Relaxed structures: Pm-3m MgAu(110) on R-3c InF3(10-14)

8 cells of MgAu(110) on 3 of InF3(10-14), with [1-10] along [3-2-1-1]; the film is strained by +2.1% and −4.3% in the plane and +1.3% along its normal. The learned potential PET-MAD placed the film on the substrate, for up to three pairs of terminations. DFT then relaxed up to 6 Å on each side of the interface, with the rest of the substrate held and the rest of the film rigid, and the same atoms of each slab alone.

The interface (40 Au, 126 F, 42 In and 40 Mg atoms), relaxed in r2SCAN+rVV10:
248
Lattice="5.0827 7.6715 0 -10.1654 7.6715 0 0 0 44.8" pbc="T T F"
F -3.967 3.408 7.097
F 1.116 3.408 7.097
F -6.212 7.295 7.134
F -1.129 7.295 7.134
F 3.954 7.295 7.134
F -3.967 11.08 7.097
In 0.065 2.79 8.601
In -5.146 6.635 8.612
In -0.064 6.635 8.612
In -5.017 10.462 8.601
In 0.065 10.462 8.601
In -5.146 14.307 8.612
F -5.893 4.696 8.706
F -0.81 4.696 8.706
F -9.338 8.529 8.731
F -4.255 8.529 8.731
F 0.828 8.529 8.731
F -5.893 12.367 8.706
F -1.642 2.084 9.52
F -3.433 5.92 9.518
F 1.65 5.92 9.518
F -6.725 9.755 9.52
F -1.642 9.755 9.52
F -3.433 13.592 9.518
F -4.15 3.143 10.456
F 0.933 3.143 10.456
F -6.007 6.971 10.471
F -0.924 6.971 10.471
F 4.158 6.971 10.471
F -4.15 10.815 10.456
In -2.516 2.33 11.424
F -1.752 4.262 11.442
In -7.652 6.166 11.427
In -2.569 6.166 11.427
In 2.513 6.166 11.427
F -8.415 8.097 11.448
F -3.332 8.097 11.448
F 1.75 8.097 11.448
In -7.598 10.002 11.424
In -2.516 10.002 11.424
F -6.835 11.933 11.442
F -1.752 11.933 11.442
F -0.838 1.588 12.369
F -4.245 5.421 12.369
F 0.838 5.421 12.369
F -5.92 9.259 12.369
F -0.838 9.259 12.369
F -4.245 13.093 12.369
F -3.409 2.641 13.282
F 1.673 2.641 13.282
F -6.756 6.477 13.282
F -1.673 6.476 13.282
F 3.409 6.476 13.282
F -3.409 10.312 13.282
In 0 1.873 14.25
F -0.806 3.791 14.25
In -5.083 5.709 14.25
In 0 5.709 14.25
F -9.36 7.627 14.25
F -4.277 7.627 14.25
F 0.805 7.627 14.25
In -5.083 9.544 14.25
In 0 9.544 14.25
F -5.888 11.462 14.25
F -0.806 11.462 14.25
In -5.083 13.38 14.25
F -3.409 4.941 15.218
F 1.673 4.941 15.218
F -6.756 8.777 15.218
F -1.673 8.777 15.218
F 3.409 8.777 15.218
F -3.409 12.612 15.218
F 0.868 2.172 16.117
F -5.951 6.008 16.117
F -0.868 6.008 16.117
F -4.215 9.844 16.117
F 0.868 9.844 16.117
F -5.951 13.68 16.117
F -1.736 3.323 17.085
In -2.541 5.24 17.085
In 2.541 5.24 17.085
F -8.43 7.158 17.085
F -3.347 7.158 17.085
F 1.736 7.158 17.085
In -7.624 9.076 17.085
In -2.541 9.076 17.085
In 2.541 9.076 17.085
F -6.819 10.994 17.085
F -1.736 10.994 17.085
In -2.541 12.912 17.085
F -4.215 4.473 18.053
F 0.868 4.473 18.053
F -5.951 8.308 18.053
F -0.868 8.308 18.053
F 4.215 8.308 18.053
F -4.215 12.144 18.053
F -6.756 5.54 18.951
F -1.673 5.54 18.951
F 3.409 5.54 18.951
F -8.492 9.376 18.951
F -3.409 9.376 18.951
F 1.673 9.376 18.951
In 0 0.936 19.919
F -0.806 2.854 19.919
In -5.083 4.772 19.919
In 0 4.772 19.919
F -4.277 6.69 19.919
F 0.805 6.69 19.919
In -5.083 8.608 19.919
In 0 8.608 19.919
F -5.888 10.526 19.919
F -0.806 10.526 19.919
In -5.083 12.444 19.919
F -4.277 14.362 19.919
F -3.409 4.004 20.888
F 1.673 4.004 20.888
F -6.756 7.84 20.888
F -1.673 7.84 20.888
F 3.409 7.84 20.888
F -3.409 11.676 20.888
F 0.718 1.193 21.809
F -4.139 8.889 21.769
F 0.885 8.891 21.806
F -5.915 12.678 21.8
F -0.698 5.084 21.859
F -5.71 4.875 21.962
F 1.809 6.135 22.572
F -6.79 9.989 22.56
F -1.753 10.227 22.6
F -3.477 13.939 22.573
In -7.763 8.188 22.692
In -2.358 8.286 22.749
In 2.577 4.232 22.785
In 2.545 8.018 22.81
In -2.625 12.086 22.769
F -1.701 2.196 22.916
In -3.546 4.222 23.026
F -3.606 6.635 23.15
F 0.927 3.139 23.428
F -6.182 7.073 23.415
In -0.915 4.109 23.794
F -0.772 7.647 23.87
F -4.182 11.321 23.895
F 4.208 7.345 23.952
F 0.199 10.74 24.231
F -3.277 8.812 24.566
F -6.661 12.075 24.619
F -1.821 12.535 24.612
F 0.612 5.226 24.74
F -8.411 8.242 24.703
In -4.804 7.467 24.829
F 1.726 7.956 24.751
F -5.945 9.291 24.932
F -4.371 5.455 25.308
F -1.809 5.781 25.32
F -0.979 2.928 25.584
In 0.067 7.02 25.79
In -5.063 11.21 25.802
In 4.77 7.83 25.903
In -0.7 11.408 26.009
Mg -7.435 8.985 26.221
F -4.474 13.299 26.248
F 1.739 2.897 26.34
F -0.448 9.188 26.436
F -2.805 10.818 26.443
F -6.291 7.394 26.469
Mg -2.97 5.606 26.78
F -3.809 7.392 26.764
Mg 0.045 3.276 27.147
F 3.427 6.302 27.06
F 1.963 8.591 27.498
Mg -5.228 13.218 28.121
Mg -5.203 7.476 28.19
Mg 0.409 9.435 28.195
Au -0.315 5.885 28.322
Mg 2.182 6.935 28.35
Au -9.54 8.363 28.426
Au -5.498 10.32 28.393
Mg -2.733 10.937 28.358
Au -2.402 3.754 28.515
Au -5.169 4.532 28.501
Au 2.229 4.164 28.74
Au -7.644 6.148 28.701
Au -2.16 8.104 28.732
Mg -1.286 1.607 30.344
Au -3.834 6.319 30.486
Au -6.391 8.366 30.515
Au -1.228 10.125 30.6
Au -3.884 12.052 30.646
Au 1.251 2.364 30.699
Au 3.773 6.447 30.671
Mg -3.846 9.187 30.675
Mg -3.824 3.467 30.799
Mg -6.336 5.353 30.841
Mg 1.247 5.391 30.801
Mg -8.903 7.252 30.807
Au 1.312 8.274 30.755
Mg -6.386 11.157 30.822
Au -1.215 4.425 30.861
Mg -1.206 7.207 30.862
Au -0.001 0.563 33.063
Au -2.542 2.481 33.063
Mg -0.001 3.44 33.063
Au -5.084 4.399 33.063
Au 2.54 4.399 33.063
Mg -2.542 5.358 33.063
Au -7.625 6.317 33.063
Au -0.001 6.317 33.063
Mg -5.084 7.276 33.063
Mg 2.54 7.276 33.063
Au -2.542 8.235 33.063
Mg -7.625 9.194 33.063
Mg -0.001 9.194 33.063
Au -5.084 10.153 33.063
Mg -2.542 11.112 33.063
Mg -5.084 13.03 33.063
Mg -1.275 1.52 35.382
Au 1.267 2.48 35.387
Mg -3.816 3.438 35.382
Au -1.275 4.398 35.387
Mg -6.357 5.356 35.382
Mg 1.267 5.356 35.382
Au -3.816 6.316 35.387
Au 3.808 6.316 35.387
Mg -8.899 7.274 35.382
Mg -1.275 7.274 35.382
Au -6.357 8.234 35.387
Au 1.267 8.234 35.387
Mg -3.816 9.192 35.382
Au -1.275 10.152 35.387
Mg -6.357 11.11 35.382
Au -3.816 12.069 35.387
Au -0.005 0.555 37.611
Au -2.547 2.473 37.611
Au -5.088 4.391 37.611
Au 2.536 4.391 37.611
Au -7.629 6.309 37.611
Au -0.005 6.309 37.611
Au -2.547 8.227 37.611
Au -5.088 10.145 37.611
Mg -0.006 3.434 37.775
Mg -2.547 5.352 37.775
Mg -5.088 7.27 37.775
Mg 2.536 7.27 37.775
Mg -7.63 9.188 37.775
Mg -0.006 9.188 37.775
Mg -2.547 11.106 37.775
Mg -5.088 13.024 37.775

The strained slab of Pm-3m MgAu(110) alone (40 Au and 40 Mg atoms), relaxed in r2SCAN+rVV10:
80
Lattice="5.0827 7.6715 0 -10.1654 7.6715 0 0 0 23.04" pbc="T T F"
Mg -0.075 3.305 6.802
Mg -2.571 5.308 6.812
Mg -5.155 7.155 6.8
Mg 2.512 7.23 6.803
Mg -7.657 9.126 6.805
Mg -0.077 9.055 6.806
Mg -2.576 11.046 6.802
Mg -5.151 12.91 6.803
Au -0.003 0.433 6.987
Au -2.652 2.433 6.977
Au -5.1 4.284 6.984
Au 2.458 4.322 6.989
Au -7.7 6.234 6.992
Au 0.009 6.175 6.981
Au -2.645 8.184 6.988
Au -5.106 10.04 6.989
Mg -1.321 1.439 9.194
Au 1.221 2.392 9.187
Mg -3.859 3.36 9.235
Au -1.317 4.313 9.185
Mg -6.398 5.267 9.208
Mg 1.226 5.267 9.236
Au -3.862 6.243 9.189
Au 3.76 6.236 9.174
Mg -8.941 7.188 9.238
Mg -1.316 7.186 9.194
Au -6.4 8.147 9.181
Au 1.22 8.149 9.201
Mg -3.86 9.115 9.238
Au -1.315 10.064 9.178
Mg -6.402 11.026 9.209
Au -3.862 11.989 9.189
Au -0.047 0.477 11.528
Au -2.589 2.395 11.528
Mg -0.047 3.354 11.528
Au -5.13 4.313 11.528
Au 2.494 4.313 11.528
Mg -2.589 5.271 11.528
Au -7.671 6.231 11.528
Au -0.047 6.231 11.528
Mg -5.13 7.189 11.528
Mg 2.494 7.189 11.528
Au -2.589 8.148 11.528
Mg -7.671 9.107 11.528
Mg -0.047 9.107 11.528
Au -5.13 10.066 11.528
Mg -2.589 11.025 11.528
Mg -5.13 12.943 11.528
Mg -1.321 1.434 13.847
Mg -3.862 3.352 13.847
Mg -6.404 5.27 13.847
Mg 1.22 5.27 13.847
Mg -8.945 7.188 13.847
Mg -1.321 7.188 13.847
Mg -3.862 9.105 13.847
Mg -6.404 11.023 13.847
Au 1.221 2.394 13.852
Au -1.321 4.311 13.852
Au -3.862 6.229 13.852
Au 3.762 6.229 13.852
Au -6.404 8.147 13.852
Au 1.221 8.147 13.852
Au -1.321 10.065 13.852
Au -3.862 11.983 13.852
Au -0.051 0.469 16.076
Au -2.593 2.387 16.076
Au -5.134 4.305 16.076
Au 2.49 4.305 16.076
Au -7.676 6.223 16.076
Au -0.051 6.223 16.076
Au -2.593 8.14 16.076
Au -5.134 10.058 16.076
Mg -0.052 3.348 16.24
Mg -2.593 5.266 16.24
Mg -5.135 7.183 16.24
Mg 2.489 7.183 16.24
Mg -7.676 9.101 16.24
Mg -0.052 9.101 16.24
Mg -2.593 11.019 16.24
Mg -5.135 12.937 16.24
